Relaxed structures from a DFT study of interstitial C near the interface of SiO2 on 4H-SiC(1-100)

They can include metastable forms and reference structures, such as a clean host or a free molecule. Learned potentials proposed many of the starting structures, and made any amorphous part.

A periodic cell (C81H4O69Si112, charge +2), relaxed in r2SCAN:
266
Lattice="12.3112 0 0 0 10.0772 0 -0.1149 0.7693 25.09" pbc="T T T"
Si 4.559 5.287 0.149
C 4.636 7.202 0.148
Si 7.65 5.184 0.185
C 7.787 7.088 0.205
C 1.525 7.198 0.237
H 3.08 10.042 0.164
Si 10.784 5.16 0.336
Si 1.514 5.308 0.303
C 10.771 7.052 0.364
C 6.105 4.589 1.049
Si 6.193 7.786 1.044
Si 0.021 2.668 1.148
Si 6.132 2.706 1.127
Si 3.064 2.797 1.101
C 9.187 4.557 1.121
Si 3.094 7.776 1.117
Si 9.219 2.714 1.217
C 0.024 4.552 1.167
C 3.073 4.689 1.172
Si 0.004 7.777 1.167
Si 9.246 7.776 1.188
C 3.084 9.644 1.189
C 6.203 9.669 1.151
C 9.228 9.67 1.17
C 12.271 9.656 1.183
Si 1.539 0.211 2.022
Si 4.633 0.219 2.01
C 1.569 2.102 2.02
C 4.588 2.116 2
Si 7.7 0.205 2.075
Si 10.76 0.203 2.08
C 7.669 2.101 2.066
C 10.779 2.097 2.066
C 6.188 7.13 2.848
Si 0.014 5.216 2.934
Si 6.149 5.231 2.863
Si 9.219 5.227 2.902
Si 3.094 5.264 2.931
C 0.015 7.117 2.934
C 9.245 7.123 2.944
C 3.102 7.152 2.91
Si 1.562 2.72 3.798
Si 4.614 2.724 3.789
Si 7.69 2.721 3.82
Si 10.784 2.718 3.821
C 1.56 4.609 3.827
C 4.632 4.614 3.809
C 7.684 4.608 3.8
C 10.767 4.605 3.809
Si 10.788 7.747 3.816
Si 1.562 7.762 3.797
Si 4.65 7.767 3.77
Si 7.702 7.751 3.795
C 1.548 9.649 3.81
C 7.707 9.638 3.842
C 10.777 9.636 3.846
C 4.641 9.655 3.802
Si 0.017 0.199 4.696
Si 3.095 0.199 4.685
Si 6.166 0.202 4.7
Si 9.243 0.196 4.715
C 0.019 2.094 4.696
C 3.092 2.095 4.702
C 6.155 2.097 4.701
C 9.24 2.094 4.716
Si 1.565 5.239 5.588
Si 4.643 5.241 5.58
Si 7.7 5.24 5.574
Si 10.781 5.238 5.576
C 1.571 7.133 5.585
C 4.654 7.137 5.573
C 7.709 7.131 5.585
C 10.79 7.129 5.6
Si 0.024 2.716 6.456
Si 3.098 2.717 6.467
Si 6.169 2.718 6.464
Si 9.252 2.717 6.479
C 0.013 4.604 6.466
C 3.108 4.608 6.496
C 6.176 4.607 6.493
C 9.242 4.606 6.482
Si 0.031 7.757 6.452
Si 3.113 7.756 6.46
Si 6.183 7.759 6.468
Si 9.246 7.758 6.462
C 0.024 9.643 6.48
C 3.101 9.645 6.479
C 6.177 9.646 6.489
C 9.254 9.645 6.5
C 1.55 2.092 7.358
C 4.641 2.093 7.357
C 7.71 2.097 7.376
C 10.805 2.095 7.372
Si 1.56 10.276 7.358
Si 4.637 10.274 7.359
Si 7.715 10.276 7.365
Si 10.805 10.278 7.357
Si 0.028 5.237 8.219
Si 9.253 5.24 8.243
C 0.039 7.129 8.232
Si 3.114 5.236 8.271
Si 6.177 5.237 8.261
C 3.122 7.13 8.256
C 6.198 7.129 8.27
C 9.253 7.133 8.26
Si 1.552 2.705 9.119
Si 4.648 2.714 9.111
Si 7.708 2.721 9.135
Si 10.831 2.711 9.137
C 1.542 4.598 9.131
C 10.798 4.601 9.138
Si 4.661 7.749 9.139
Si 1.575 7.759 9.115
Si 7.725 7.761 9.149
Si 10.816 7.761 9.078
C 4.651 9.633 9.147
C 4.667 4.604 9.2
C 7.721 4.618 9.182
C 1.559 9.642 9.151
C 7.728 9.646 9.166
C 10.813 9.65 9.15
C 3.106 2.059 9.951
C 6.173 2.097 10.031
C 9.271 2.106 10.005
Si 3.108 10.24 10.025
Si 6.178 10.287 10.021
Si 9.278 10.297 10.008
C 0.045 2.104 10.1
Si 0.035 10.279 10.062
Si 1.528 5.25 10.88
Si 7.71 5.227 10.939
Si 10.828 5.238 10.866
C 1.573 7.138 10.892
C 4.691 7.124 10.933
C 10.811 7.118 10.857
Si 4.675 5.234 11.003
C 7.753 7.121 11.048
O 9.274 4.527 11.573
Si 9.347 7.871 11.643
Si 3.082 2.704 11.654
Si 6.127 2.68 11.806
Si 9.287 2.67 11.751
C 3.05 4.596 11.752
Si 3.129 7.707 11.787
Si 0.048 7.762 11.764
C 3.118 9.578 11.826
C 6.191 9.703 11.806
C 9.296 9.7 11.817
Si 0.051 2.753 11.908
C -0.052 4.647 11.887
Si 6.14 7.829 11.855
C 0.013 9.626 11.865
C 6.294 4.564 11.988
C 1.652 2.032 12.686
C 4.56 2.119 12.675
C 10.782 2.136 12.693
C 7.736 2.162 12.682
Si 1.592 10.199 12.714
Si 7.735 10.243 12.723
Si 4.621 10.303 12.701
Si 10.816 10.319 12.776
O 3.19 6.929 13.242
O 0.014 7.093 13.257
O 9.805 7.356 13.308
Si 2.905 5.338 13.457
O 5.955 7.523 13.505
Si 0.033 5.497 13.59
H 10.704 2.503 13.726
O 7.818 3.082 13.829
Si 6.959 4.513 13.816
C 8.987 6.612 13.822
O 2.135 2.431 14.017
O 7.768 9.283 14.078
H 4.667 9.857 14.111
Si 3.756 2.784 14.226
O 1.477 5.165 14.186
C 7.95 6.056 14.221
O 1.649 9.623 14.225
O 3.866 4.415 14.346
O 10.744 9.9 14.346
Si 7.114 7.876 14.592
O 11.255 5.108 14.731
O 6.11 4.39 15.143
O 4.278 2.16 15.597
Si 1.566 8.916 15.684
O 2.55 7.618 15.813
O 0.008 8.503 15.936
Si 10.97 9.411 15.892
O 7.134 7.968 16.177
Si 11.176 4.663 16.319
O 10.862 3.072 16.387
O 4.887 6.309 16.429
O 9.643 8.64 16.409
Si 5.834 4.992 16.623
O 2.06 10.021 16.768
O 11.23 0.574 16.871
Si 3.792 7.422 16.866
O 2.742 3.78 17.013
O 9.946 5.443 17.001
Si 4.02 2.792 17.08
O 0.28 4.908 17.092
O 4.401 8.945 17.071
O 7.278 5.292 17.209
Si 8.289 8.405 17.299
Si 11.497 2.026 17.468
O 5.221 3.784 17.501
O 0.745 2.39 17.681
Si 3.363 10.048 17.749
Si 1.35 3.894 17.811
O 3.907 1.474 17.997
Si 8.656 5.535 17.992
O 7.681 9.729 18.02
O 3.17 6.974 18.287
O 8.546 7.15 18.321
O 10.873 2.214 18.934
O 8.769 4.38 19.131
O 2.996 9.469 19.208
O 1.673 4.329 19.329
Si 3.275 7.919 19.612
O 9.548 9.767 19.606
Si 7.982 10.239 19.566
O 7.855 1.808 19.839
O 4.799 7.787 20.122
Si 8.507 3.279 20.345
O 11.687 8.163 20.36
Si 11.212 2.191 20.533
O 6.983 9.335 20.513
O 2.08 7.477 20.571
Si 10.65 9.377 20.732
Si 1.145 4.338 20.868
O 11.488 0.664 21
O 0.163 3.064 21.009
O 9.863 2.852 21.129
O 0.299 5.713 21.092
Si 0.567 7.314 21.116
Si 6.085 8.068 21.067
O 6.925 6.687 21.215
O 7.737 4.205 21.454
O 2.408 4.163 21.91
O 9.659 9.004 21.943
Si 7.784 5.676 22.164
O 9.229 6.448 22.344
O 5.472 8.313 22.529
O 0.588 7.904 22.606
Si 9.368 7.913 23.065
O 2.944 8.971 23.105
Si 2.754 4.52 23.458
Si 1.418 8.803 23.641
Si 4.481 8.938 23.61
O 4.11 5.428 23.729
O 7.304 5.5 23.715
O 0.793 10.322 23.674
O 4.993 10.497 23.728
O 7.675 0.915 23.847
O 10.523 0.892 23.877
O 1.479 5.439 23.895
O 7.992 8.262 23.902
H 10.726 5.509 24.016
O 10.645 8.151 24.041
Si 6.198 1.127 24.539
O 2.881 3.277 24.545
Si 12.012 1.058 24.55
Si 9.099 1.224 24.585
O 5.987 2.737 24.741
O -0.061 2.676 24.76
O 9.107 2.845 24.808

A periodic cell (C81H4O69Si112, charge +2), relaxed in r2SCAN:
266
Lattice="12.3112 0 0 0 10.0772 0 -0.1149 0.7693 25.09" pbc="T T T"
Si 7.619 5.171 0.184
Si 4.53 5.278 0.17
C 7.755 7.074 0.205
C 1.487 7.179 0.241
C 4.598 7.189 0.166
H 3.032 10.021 0.169
Si 10.747 5.142 0.335
Si 1.479 5.29 0.304
C 10.738 7.033 0.371
Si 6.159 7.772 1.048
Si 12.293 2.649 1.146
Si 6.096 2.689 1.126
Si 3.027 2.779 1.109
C 9.151 4.539 1.121
C 6.075 4.574 1.053
Si 3.051 7.758 1.127
Si 9.182 2.695 1.214
C 12.297 4.533 1.165
C 3.035 4.671 1.179
Si 9.211 7.758 1.191
Si 12.277 7.757 1.175
C 3.04 9.626 1.195
C 12.23 9.635 1.187
C 6.165 9.654 1.153
C 9.19 9.652 1.171
Si 1.494 0.191 2.026
Si 4.592 0.2 2.008
C 1.526 2.082 2.021
C 4.551 2.098 1.997
Si 7.663 0.186 2.075
Si 10.72 0.183 2.082
C 7.633 2.082 2.062
C 10.74 2.077 2.065
Si 3.046 5.244 2.936
Si 6.111 5.212 2.864
Si 9.18 5.207 2.901
Si 12.279 5.195 2.932
C 3.052 7.132 2.918
C 6.148 7.111 2.851
C 9.206 7.102 2.944
C 12.282 7.095 2.939
Si 1.51 2.698 3.797
Si 4.571 2.702 3.782
Si 7.652 2.699 3.815
Si 10.739 2.696 3.82
C 1.508 4.587 3.828
C 4.589 4.592 3.802
C 7.646 4.587 3.797
C 10.723 4.583 3.811
Si 1.51 7.74 3.807
Si 4.604 7.746 3.768
Si 7.664 7.729 3.796
Si 10.745 7.725 3.821
C 1.496 9.627 3.814
C 4.595 9.633 3.799
C 7.668 9.617 3.84
C 10.732 9.613 3.847
Si 3.044 0.175 4.677
Si 6.125 0.179 4.691
Si 9.201 0.173 4.719
Si 12.275 0.175 4.705
C 3.041 2.07 4.685
C 6.114 2.072 4.686
C 9.199 2.07 4.715
C 12.277 2.071 4.703
Si 1.503 5.215 5.587
Si 4.593 5.218 5.568
Si 7.661 5.217 5.569
Si 10.732 5.215 5.58
C 1.508 7.109 5.598
C 4.6 7.113 5.567
C 7.668 7.107 5.584
C 10.742 7.104 5.605
Si 3.037 2.692 6.442
Si 6.126 2.692 6.443
Si 9.207 2.692 6.479
Si 12.271 2.691 6.466
C 3.049 4.582 6.471
C 6.132 4.58 6.47
C 9.198 4.581 6.49
C 12.266 4.58 6.48
Si 3.056 7.731 6.455
Si 6.135 7.735 6.452
Si 9.205 7.731 6.473
Si 12.278 7.731 6.479
C 3.042 9.618 6.468
C 6.133 9.622 6.476
C 9.21 9.618 6.503
C 12.273 9.617 6.493
C 1.492 2.062 7.344
C 4.583 2.063 7.306
Si 4.584 10.247 7.327
C 7.666 2.069 7.359
C 10.743 2.069 7.402
Si 1.5 10.245 7.354
Si 7.672 10.248 7.361
Si 10.745 10.248 7.386
Si 3.048 5.21 8.233
Si 6.133 5.215 8.226
Si 12.272 5.211 8.24
C 6.148 7.104 8.236
Si 9.207 5.215 8.256
C -0.039 7.102 8.275
C 3.059 7.102 8.252
C 9.209 7.104 8.269
Si 4.58 2.685 9.039
Si 1.483 2.673 9.099
Si 7.665 2.692 9.112
C 1.491 4.566 9.121
C 4.603 4.574 9.122
Si 1.513 7.726 9.128
Si 4.617 7.725 9.105
Si 7.673 7.727 9.136
C 1.493 9.608 9.149
C 4.591 9.604 9.106
Si 10.755 2.683 9.177
C 7.665 4.585 9.17
C 10.743 4.58 9.188
Si 10.734 7.731 9.158
C 7.683 9.616 9.155
C 10.745 9.62 9.19
C 3.049 2.023 9.892
C 6.102 2.052 9.925
Si 3.052 10.202 9.985
Si 6.122 10.241 9.97
C -0.013 2.065 10.105
C 9.185 2.083 10.067
Si -0.026 10.237 10.083
Si 9.21 10.259 10.066
Si 1.484 5.213 10.866
Si 4.614 5.224 10.876
Si 7.65 5.225 10.917
Si 10.773 5.227 10.934
C 1.521 7.099 10.916
C 4.66 7.107 10.896
C 7.679 7.095 10.953
C 10.714 7.096 10.981
Si 6.053 2.636 11.642
Si 3.029 2.666 11.576
O 9.199 4.52 11.604
C 3.042 4.555 11.693
Si 3.109 7.68 11.746
C 6.142 9.669 11.747
Si 9.192 2.702 11.824
C 6.146 4.545 11.843
Si -0.013 7.715 11.821
Si 6.151 7.795 11.829
Si 9.184 7.782 11.846
C 3.061 9.542 11.78
Si -0.011 2.718 11.901
C -0.048 4.602 11.898
C -0.036 9.593 11.905
C 9.205 9.682 11.879
C 4.52 2.032 12.547
C 1.617 2.027 12.637
Si 4.583 10.221 12.625
C 10.717 2.122 12.721
C 7.557 2.203 12.66
Si 1.561 10.189 12.697
Si 7.624 10.336 12.698
Si 10.753 10.291 12.828
O 3.332 6.895 13.206
O 0.019 6.99 13.302
Si 3.068 5.309 13.36
O 6.236 7.524 13.479
Si 0.181 5.387 13.608
C 8.921 7.298 13.605
Si 6.182 4.333 13.677
H 10.704 2.496 13.755
O 2.156 2.501 13.945
O 7.136 2.971 13.857
H 4.61 9.815 14.046
Si 3.788 2.626 14.093
O 4.313 4.323 14.094
O 1.696 5.132 14.17
O 1.732 9.726 14.23
O 7.526 9.714 14.201
Si 7.464 8.091 14.446
O 10.828 9.885 14.411
C 9.858 7.151 14.48
O 11.498 4.82 14.737
O 6.587 5.199 14.933
O 10.639 7.075 15.325
O 4.265 2.118 15.503
Si 1.746 9.042 15.702
O 2.777 7.779 15.758
O 7.518 7.903 16.05
O 0.228 8.567 15.993
Si 11.175 9.471 15.972
Si 11.345 4.592 16.36
O 11.059 3.012 16.467
Si 6.086 5.242 16.503
O 5.019 6.45 16.509
O 9.812 8.994 16.677
O 2.288 10.165 16.748
O 11.661 0.609 16.883
Si 3.943 7.585 16.885
Si 4.19 2.88 16.953
O 5.478 3.83 16.995
O 2.938 3.897 17.021
O 0.442 4.934 17.116
O 10.088 5.316 17.051
O 4.601 9.075 17.125
O 7.41 5.353 17.339
Si 8.442 8.449 17.335
Si 11.748 2.03 17.55
O 0.975 2.46 17.798
Si 3.566 10.196 17.762
Si 1.546 3.973 17.85
O 4.154 1.623 17.958
Si 8.832 5.549 18.048
O 7.649 9.659 18.091
O 3.205 7.164 18.259
O 8.783 7.175 18.321
O 11.025 2.168 18.97
O 8.899 4.402 19.197
O 3.149 9.649 19.222
O 1.856 4.414 19.363
Si 3.314 8.071 19.609
O 9.567 9.83 19.643
Si 7.987 10.248 19.601
O 7.88 1.83 19.85
O 4.815 7.845 20.152
O 11.683 8.192 20.348
Si 8.568 3.281 20.37
O 2.076 7.654 20.522
Si 11.291 2.194 20.572
O 7.007 9.365 20.593
Si 10.664 9.407 20.758
Si 1.228 4.378 20.863
O 0.236 3.109 20.992
O 0.386 5.76 21.043
O 11.534 0.67 21.071
O 9.924 2.837 21.144
Si 0.589 7.369 21.084
Si 6.1 8.087 21.107
O 6.927 6.691 21.221
O 7.769 4.199 21.466
O 2.46 4.174 21.926
O 9.667 9.003 21.955
Si 7.786 5.674 22.167
O 9.229 6.447 22.351
O 0.58 7.899 22.596
O 5.471 8.288 22.572
Si 9.366 7.911 23.071
O 2.922 8.953 23.117
Si 2.752 4.513 23.48
Si 1.393 8.791 23.648
Si 4.455 8.919 23.628
O 7.29 5.491 23.712
O 0.769 10.309 23.686
O 4.956 10.483 23.733
O 7.639 0.898 23.848
O 4.101 5.421 23.752
O 10.489 0.872 23.882
O 1.46 5.42 23.897
O 7.988 8.255 23.908
H 10.689 5.493 24.016
O 10.643 8.14 24.05
Si 6.163 1.113 24.541
Si 11.977 1.038 24.555
Si 9.063 1.205 24.587
O 2.86 3.26 24.554
O 5.953 2.723 24.74
O -0.099 2.657 24.759
O 9.072 2.827 24.805

A periodic cell (C81H4O69Si112, charge -1, net moment 1 μB), relaxed in r2SCAN:
266
Lattice="12.3112 0 0 0 10.0772 0 -0.1149 0.7693 25.09" pbc="T T T"
Si 7.633 5.174 0.183
Si 4.54 5.282 0.161
C 7.768 7.078 0.205
C 1.502 7.19 0.239
C 4.614 7.196 0.155
H 3.051 10.035 0.168
Si 10.762 5.151 0.342
Si 1.492 5.3 0.308
C 10.751 7.042 0.368
C 6.086 4.58 1.042
Si 6.11 2.696 1.13
Si 3.042 2.788 1.109
C 9.165 4.547 1.117
Si 3.069 7.768 1.13
Si 6.173 7.777 1.055
Si -0.002 2.658 1.153
Si 9.198 2.703 1.22
C 0.003 4.543 1.165
C 3.05 4.681 1.17
Si 9.225 7.764 1.198
Si 12.292 7.767 1.181
C 3.058 9.636 1.192
C 12.248 9.646 1.187
C 6.181 9.66 1.154
C 9.206 9.659 1.173
Si 1.514 0.201 2.037
Si 4.607 0.21 2.019
C 1.545 2.093 2.018
C 4.565 2.107 1.994
Si 7.678 0.195 2.087
Si 10.737 0.192 2.093
C 7.647 2.091 2.06
C 10.757 2.087 2.063
C 6.165 7.121 2.847
Si -0.011 5.206 2.941
Si 6.127 5.221 2.869
Si 9.196 5.216 2.909
Si 3.066 5.255 2.936
C -0.01 7.108 2.936
C 3.072 7.143 2.91
C 9.222 7.113 2.943
Si 1.534 2.712 3.808
Si 4.589 2.715 3.793
Si 7.668 2.71 3.825
Si 10.758 2.708 3.829
C 1.535 4.601 3.822
C 4.604 4.606 3.794
C 7.66 4.598 3.79
C 10.744 4.595 3.803
Si 7.679 7.74 3.81
Si 10.763 7.736 3.834
Si 1.532 7.753 3.817
Si 4.621 7.758 3.78
C 1.519 9.641 3.812
C 4.613 9.647 3.798
C 7.684 9.628 3.84
C 10.752 9.626 3.846
Si -0.013 0.189 4.717
Si 3.067 0.19 4.697
Si 6.141 0.193 4.71
Si 9.219 0.185 4.733
C -0.008 2.085 4.694
C 3.065 2.086 4.693
C 6.129 2.086 4.687
C 9.216 2.083 4.707
Si 1.534 5.23 5.598
Si 4.612 5.232 5.578
Si 7.677 5.228 5.582
Si 10.757 5.226 5.588
C 1.535 7.126 5.591
C 4.618 7.129 5.56
C 7.683 7.121 5.581
C 10.763 7.119 5.6
Si -0.011 2.71 6.472
Si 3.068 2.712 6.473
Si 6.146 2.711 6.464
Si 9.227 2.708 6.489
C -0.009 4.598 6.458
C 3.079 4.602 6.483
C 6.139 4.598 6.459
C 9.221 4.596 6.466
Si -0.008 7.745 6.489
Si 3.08 7.747 6.474
Si 6.151 7.749 6.472
Si 9.222 7.743 6.49
C -0.011 9.633 6.487
C 3.069 9.637 6.473
C 6.15 9.638 6.479
C 9.228 9.632 6.498
C 1.521 2.083 7.348
C 4.612 2.087 7.336
C 7.681 2.084 7.354
C 10.775 2.084 7.372
Si 1.526 10.267 7.372
Si 4.61 10.269 7.361
Si 7.691 10.269 7.381
Si 10.768 10.268 7.393
Si -0.015 5.223 8.243
Si 6.154 5.225 8.243
C 6.157 7.12 8.235
Si 3.085 5.228 8.278
Si 9.234 5.219 8.261
C -0.009 7.119 8.257
C 3.085 7.125 8.254
C 9.223 7.12 8.259
Si 1.514 2.701 9.125
Si 4.625 2.718 9.103
Si 7.699 2.716 9.137
C 1.521 4.591 9.123
C 7.677 4.601 9.103
C 10.789 4.601 9.133
Si 1.534 7.746 9.136
Si 4.638 7.743 9.138
C 1.524 9.633 9.148
C 4.619 9.63 9.127
Si 10.776 2.712 9.166
C 4.635 4.606 9.173
Si 7.683 7.746 9.153
Si 10.757 7.741 9.16
C 7.695 9.633 9.152
C 10.775 9.63 9.168
C 3.078 2.056 9.925
C 6.14 2.098 9.996
C 9.233 2.053 10.003
Si 3.078 10.236 10.014
Si 6.153 10.291 10.01
C 0.014 2.092 10.09
Si -0.007 10.268 10.08
Si 9.238 10.258 10.064
Si 1.499 5.235 10.893
Si 7.74 5.21 10.903
C 1.534 7.13 10.904
C 4.665 7.135 10.924
C 7.659 7.13 10.93
C 10.741 7.128 10.935
Si 4.684 5.239 10.998
Si 10.718 5.217 10.962
Si 3.058 2.711 11.629
C 3.049 4.6 11.733
C 9.223 4.574 11.677
Si 6.113 2.729 11.773
Si 9.257 2.782 11.757
Si -0.024 7.747 11.779
Si 3.109 7.704 11.771
Si 9.184 7.728 11.826
Si 6.161 7.835 11.82
C 3.09 9.577 11.801
C 6.164 9.717 11.778
Si 0.004 2.751 11.911
C -0.023 4.636 11.872
C 6.247 4.599 11.898
C -0.014 9.613 11.876
C 9.233 9.636 11.889
C 4.538 2.12 12.627
C 7.688 2.186 12.636
C 1.63 2.032 12.654
C 10.754 2.089 12.675
Si 1.568 10.207 12.687
Si 4.605 10.306 12.662
Si 7.689 10.373 12.7
Si 10.772 10.303 12.79
O 3.24 6.932 13.23
O -0.028 7.074 13.269
Si 2.936 5.339 13.44
O 6.213 7.563 13.48
Si 7.183 4.645 13.61
Si 0.04 5.468 13.563
H 10.672 2.484 13.697
C 8.903 7.095 13.73
O 7.666 3.05 13.823
O 2.122 2.451 13.985
O 8.289 5.803 13.966
H 4.627 9.844 14.067
Si 3.752 2.782 14.162
O 1.51 5.218 14.171
O 1.684 9.659 14.213
O 7.603 9.73 14.21
O 3.877 4.403 14.357
O 9.969 7.293 14.388
Si 7.424 8.129 14.437
O 10.809 9.951 14.393
O 11.361 4.973 14.743
O 6.231 4.783 14.902
O 4.258 2.129 15.533
Si 1.651 8.952 15.661
O 2.675 7.685 15.784
Si 11.079 9.414 15.896
O 7.379 7.928 16.041
O 0.116 8.495 15.951
Si 11.27 4.652 16.32
Si 5.978 5.082 16.439
O 10.944 3.067 16.459
O 4.989 6.377 16.511
O 9.787 8.77 16.612
O 2.165 10.064 16.746
O 11.457 0.573 16.869
Si 3.888 7.486 16.857
Si 4.13 2.831 16.987
O 2.861 3.832 17.066
O 0.376 4.914 17.109
O 7.404 5.26 17.127
O 10.085 5.453 17.062
O 4.508 8.999 17.105
O 5.383 3.797 17.244
Si 8.366 8.395 17.274
Si 11.623 2.017 17.482
O 0.859 2.414 17.744
Si 3.463 10.119 17.723
Si 1.451 3.922 17.822
Si 8.736 5.536 17.949
O 4.038 1.538 17.963
O 7.664 9.674 18.034
O 3.182 7.068 18.264
O 8.582 7.138 18.319
O 10.955 2.167 18.943
O 8.801 4.383 19.119
O 3.071 9.568 19.201
O 1.744 4.359 19.355
Si 7.972 10.235 19.546
Si 3.285 8.003 19.582
O 9.546 9.805 19.629
O 7.85 1.812 19.82
O 4.788 7.816 20.147
Si 8.521 3.284 20.309
O 11.676 8.184 20.363
Si 11.237 2.192 20.535
O 2.07 7.578 20.534
O 6.984 9.351 20.539
Si 10.643 9.399 20.743
Si 1.169 4.356 20.863
O 11.494 0.672 21.049
O 0.172 3.093 21.019
O 9.872 2.849 21.104
O 0.338 5.744 21.078
Si 0.577 7.349 21.095
Si 6.081 8.083 21.076
O 6.913 6.693 21.224
O 7.747 4.207 21.434
O 2.417 4.165 21.922
O 9.655 9.003 21.951
Si 7.781 5.672 22.152
O 9.225 6.448 22.335
O 5.469 8.314 22.546
O 0.588 7.907 22.599
Si 9.361 7.908 23.066
O 2.931 8.97 23.114
Si 2.742 4.521 23.471
Si 4.467 8.931 23.623
O 4.097 5.428 23.735
O 7.303 5.491 23.705
Si 1.403 8.799 23.651
O 0.776 10.317 23.681
O 4.973 10.494 23.731
O 7.654 0.904 23.852
O 10.502 0.88 23.884
O 1.462 5.437 23.894
O 7.986 8.253 23.901
H 10.705 5.51 24.019
O 10.639 8.139 24.042
O 2.863 3.272 24.546
Si 11.99 1.048 24.562
Si 6.179 1.119 24.55
Si 9.078 1.211 24.597
O 5.968 2.73 24.738
O -0.083 2.667 24.758
O 9.087 2.834 24.806
